Relaxed surfaces of Tm2Ge2O7 (Fd-3m)

Miller indices refer to the conventional cell with roughly a = 9.9 Å. A slab's termination, or an adsorbate's site, needn't be the most stable one. Unless it was free, the lattice is the bulk crystal's, which may come from another functional.

A (110) slab (12 Ge, 42 O and 12 Tm atoms), relaxed in r2SCAN:
66
Lattice="6.9412 0 0 0 9.8163 0 0 0 26.3587" pbc="T T F"
O 3.722 3.573 7.728
O 6.689 3.573 7.728
Tm 1.735 2.285 8.02
Ge 5.206 2.559 8.166
O 3.824 1.175 8.32
O 6.587 1.175 8.32
O 1.735 0.559 9.463
Tm 0 4.906 9.636
Tm 3.47 4.906 9.636
O 5.206 6.07 9.636
O 1.735 6.349 9.649
O 1.735 3.511 9.666
Ge 3.559 0.15 9.807
Ge 6.853 0.15 9.807
O 5.206 3.217 9.838
O 5.206 9.145 9.796
O 0.343 8.582 10.982
O 3.128 8.582 10.982
O 3.737 1.293 11.194
O 6.675 1.293 11.194
Ge 1.735 7.295 11.278
Tm 5.206 7.361 11.296
Ge 5.206 2.542 11.537
Tm 1.735 2.616 11.559
O 3.777 3.743 11.801
O 6.635 3.743 11.801
O 0.297 6.202 11.766
O 3.174 6.202 11.766
O 1.735 1.239 13.179
O 5.206 1.723 13.179
O 1.735 4.239 13.179
Ge 3.493 5.024 13.179
Ge 6.919 5.024 13.179
O 5.206 5.719 13.179
O 1.735 8.177 13.179
O 5.206 8.57 13.179
Tm 0.056 9.715 13.179
Tm 3.414 9.715 13.179
O 3.777 3.743 14.558
O 6.635 3.743 14.558
O 0.297 6.202 14.593
O 3.174 6.202 14.593
Ge 5.206 2.542 14.822
Tm 1.735 2.616 14.799
Ge 1.735 7.295 15.081
Tm 5.206 7.361 15.062
O 3.737 1.293 15.165
O 6.675 1.293 15.165
O 0.343 8.582 15.377
O 3.128 8.582 15.377
O 5.206 3.217 16.521
Ge 3.559 0.15 16.552
Ge 6.853 0.15 16.552
O 5.206 9.145 16.563
O 1.735 3.511 16.692
Tm 0 4.906 16.722
Tm 3.47 4.906 16.722
O 5.206 6.07 16.722
O 1.735 6.349 16.71
O 1.735 0.559 16.896
O 3.824 1.175 18.039
O 6.587 1.175 18.039
Ge 5.206 2.559 18.193
Tm 1.735 2.285 18.339
O 3.722 3.573 18.631
O 6.689 3.573 18.631

A (331) slab (20 Ge, 70 O and 20 Tm atoms), relaxed in r2SCAN with the first 43 atoms held:
110
Lattice="6.9412 0 0 3.4706 15.128 0 0 0 26.9799" pbc="T T F"
Ge 3.471 4.777 11.414
Ge 6.941 4.777 11.414
Ge 5.206 12.341 11.414
Tm 8.676 12.341 11.414
O 1.735 4.028 11.591
O 3.794 11.221 12.011
O 6.618 11.221 12.011
O 5.206 1.64 12.154
O 1.735 1.194 12.259
Tm 0 0 12.54
Tm 3.471 0 12.54
O 3.147 6.295 12.507
O 7.265 6.295 12.507
Ge 1.735 7.564 12.54
Tm 5.206 7.564 12.54
O 3.147 8.833 12.574
O 7.265 8.833 12.574
O 8.676 13.934 12.822
O 5.206 13.488 12.927
O 3.794 3.907 13.07
O 6.618 3.907 13.07
O 8.676 11.1 13.49
Tm 1.735 2.787 13.666
Ge 5.206 2.787 13.666
Ge 3.471 10.351 13.666
Ge 6.941 10.351 13.666
O 5.206 9.602 13.843
O 3.794 1.667 14.263
O 6.618 1.667 14.263
O 1.735 7.213 14.406
O 5.206 6.768 14.511
Tm 3.471 5.573 14.793
Tm 6.941 5.573 14.793
O 3.794 11.869 14.759
O 6.618 11.869 14.759
Ge 5.206 13.137 14.793
Tm 8.676 13.137 14.793
O 3.794 14.406 14.826
O 6.618 14.406 14.826
O 1.735 4.379 15.074
O 5.206 3.934 15.179
O 3.147 9.48 15.322
O 7.265 9.48 15.322
O 5.206 5.306 7.688
O 1.735 5.644 7.712
Tm 3.445 4.221 8.18
Tm 6.967 4.221 8.18
O 1.735 2.884 8.292
O 5.206 2.557 8.381
O 3.256 7.994 8.671
O 7.156 7.994 8.671
O 5.206 14.549 8.652
O 8.676 13.882 8.895
Ge 1.735 6.95 9.031
Tm 5.206 6.895 9.082
Ge 3.48 14.404 9.316
Ge 6.931 14.404 9.316
O 3.164 5.661 9.82
O 7.247 5.661 9.82
O 5.206 11.267 9.914
O 8.676 10.841 9.992
O 3.704 0.812 10.139
O 6.708 0.812 10.139
Ge 5.206 2.154 10.117
Tm 1.735 2.207 10.227
Tm 3.439 9.592 10.251
Tm 6.973 9.592 10.251
O 3.763 3.264 10.381
O 6.649 3.264 10.381
O 5.206 8.418 10.638
O 8.676 7.94 10.709
O 3.705 13.502 10.828
O 6.707 13.502 10.828
O 5.206 5.495 11.323
O 1.735 1.599 15.754
Ge 8.676 8.423 15.83
Tm 5.206 8.538 15.767
Ge 3.448 0.8 15.947
Ge 6.963 0.8 15.947
O 5.206 0.08 16.138
O 3.189 7.229 16.482
O 7.223 7.229 16.482
O 5.206 12.661 16.652
Ge 5.206 3.519 16.901
O 8.676 12.399 16.883
O 3.797 2.378 17.011
O 6.614 2.378 17.011
Tm 1.735 3.496 17.075
O 3.832 4.775 17.266
O 6.58 4.775 17.266
O 8.676 9.465 17.399
Tm 3.476 11.215 17.447
Tm 6.936 11.215 17.447
O 5.206 9.834 17.496
O 3.844 15.051 17.537
O 6.568 15.051 17.537
Ge 5.206 13.832 18.028
Ge 3.384 6.393 18.059
Ge 7.028 6.393 18.059
Tm 8.676 14.09 18.101
O 1.735 5.513 18.248
O 5.206 6.876 18.316
O 3.737 12.962 18.781
O 6.675 12.962 18.781
Ge 8.676 9.038 19.162
O 3.098 7.649 19.319
O 7.314 7.649 19.319
Tm 5.206 8.87 19.348
O 3.212 10.09 19.446
O 7.2 10.09 19.446
